Relaxed surfaces of Zr3O2 (Amm2)

Miller indices refer to the conventional cell with roughly a = 3.1 Å, b = 9.0 Å, c = 5.2 Å. A slab's termination, or an adsorbate's site, needn't be the most stable one. Unless it was free, the lattice is the bulk crystal's, which may come from another functional.

A (031) slab (12 O and 18 Zr atoms), relaxed in PBEsol with the first 10 atoms held:
30
Lattice="3.1802 0 0 0 8.9755 0 0 0 29.1036" pbc="T T F"
Zr 0 0.057 12.671
Zr 1.59 2.961 12.717
Zr 1.59 5.956 12.724
O 0 4.437 13.088
O 0 1.882 13.847
Zr 1.59 1.459 15.31
Zr 0 4.535 15.257
Zr 1.59 7.439 15.303
O 0 8.916 15.673
O 0 6.36 16.432
O 0 4.541 7.355
Zr 1.59 3.036 7.602
Zr 1.59 6.082 7.641
Zr 0 0.137 7.906
O 0 2.263 8.89
Zr 0 4.562 9.916
Zr 1.59 1.567 10.217
Zr 1.59 7.434 10.163
O 0 8.967 10.349
O 0 6.358 11.242
Zr 0 0.009 17.878
Zr 1.59 2.927 17.858
Zr 1.59 5.942 17.879
O 0 4.416 18.186
O 0 1.883 19.004
Zr 1.59 1.449 20.436
Zr 0 4.482 20.352
Zr 1.59 7.373 20.567
O 0 8.921 20.853
O 0 6.21 21.394

A (031) slab (12 O and 18 Zr atoms), relaxed in PBEsol with the first 10 atoms held:
30
Lattice="3.1802 0 0 0 8.9755 0 0 0 29.754" pbc="T T F"
O 0 6.36 12.671
Zr 0 0.038 14.081
Zr 1.59 2.942 14.127
Zr 1.59 5.937 14.134
O 0 4.418 14.497
O 0 1.863 15.257
Zr 1.59 1.44 16.719
Zr 0 4.516 16.666
Zr 1.59 7.42 16.712
O 0 8.897 17.083
O 0 7.316 8.121
O 0 4.555 8.852
Zr 1.59 6.155 8.915
Zr 1.59 2.993 9.046
Zr 0 0.015 9.283
O 0 2.316 10.346
Zr 0 4.578 11.278
Zr 1.59 1.554 11.626
Zr 1.59 7.423 11.583
O 0 8.955 11.745
O 0 6.346 17.84
Zr 1.59 2.906 19.302
Zr 1.59 5.914 19.293
Zr 0 8.971 19.261
O 0 4.399 19.662
O 0 1.816 20.414
Zr 0 4.547 21.798
Zr 1.59 1.397 21.868
Zr 1.59 7.397 21.85
O 0 8.908 22.334

A (010) slab (8 O and 12 Zr atoms), relaxed in PBEsol:
20
Lattice="3.1802 0 0 0 5.1874 0 0 0 32.2788" pbc="T T F"
O 0 1.875 7.507
Zr 1.59 2.953 8.052
Zr 0 0.554 9.268
Zr 1.59 2.877 10.936
O 0 1.358 11.33
O 0 3.961 12.002
Zr 1.59 0.282 12.4
Zr 0 2.97 13.908
Zr 1.59 0.279 15.388
O 0 3.97 15.832
O 0 1.377 16.447
Zr 1.59 2.872 16.891
Zr 0 0.376 18.371
Zr 1.59 2.876 19.879
O 0 1.367 20.277
O 0 3.952 20.949
Zr 1.59 0.283 21.343
Zr 0 3.147 23.011
Zr 1.59 0.36 24.226
O 0 4.469 24.772

A (111) slab (12 O and 18 Zr atoms), relaxed in PBEsol with the first 12 atoms held:
30
Lattice="5.1711 0 0 2.5692 5.5003 0 0 0 29.5125" pbc="T T F"
Zr 5.191 2.149 11.634
O 3.727 3.409 12.689
Zr 2.594 5.205 13.366
Zr 2.558 1.917 13.747
O 5.561 1.83 13.808
Zr 5.191 3.988 14.228
O 3.727 5.248 15.284
Zr 5.196 1.543 15.96
Zr 2.558 3.755 16.342
O 5.561 3.669 16.403
Zr 2.622 0.326 16.823
O 1.158 1.586 17.879
O 6.116 5.317 7.691
Zr 2.638 1.557 8.211
O 2.997 3.645 8.579
Zr 5.157 3.816 8.688
Zr 5.206 0.252 9.03
O 3.741 1.544 10.07
Zr 2.591 3.363 10.775
Zr 2.557 0.09 11.174
O 2.958 5.497 11.213
Zr 5.204 3.378 18.563
Zr 5.168 0.092 18.928
O 5.577 5.487 18.997
Zr 2.643 2.153 19.402
O 6.36 3.413 20.472
Zr 5.293 5.269 21.169
Zr 5.148 1.886 21.423
O 2.997 1.86 21.686
Zr 2.781 3.993 21.853

A (001) slab (12 O and 18 Zr atoms), relaxed in PBEsol with the first 10 atoms held:
30
Lattice="3.1802 0 0 0 8.9471 0 0 0 29.0643" pbc="T T F"
O 0 1.929 12.687
O 0 7.018 12.687
Zr 0 0 13.683
Zr 1.59 2.986 13.783
Zr 1.59 5.961 13.783
O 0 2.545 15.281
O 0 6.403 15.281
Zr 0 4.474 16.277
Zr 1.59 1.487 16.377
Zr 1.59 7.46 16.377
O 0 1.814 7.618
O 0 7.133 7.618
Zr 1.59 2.866 8.526
Zr 1.59 6.081 8.526
Zr 0 0 8.596
O 0 2.524 10.083
O 0 6.423 10.083
Zr 0 4.474 10.994
Zr 1.59 1.489 11.193
Zr 1.59 7.458 11.193
O 0 1.926 17.872
O 0 7.021 17.872
Zr 0 0 18.916
Zr 1.59 2.977 18.983
Zr 1.59 5.97 18.983
O 0 2.49 20.468
O 0 6.457 20.468
Zr 0 4.474 21.364
Zr 1.59 1.439 21.516
Zr 1.59 7.508 21.516
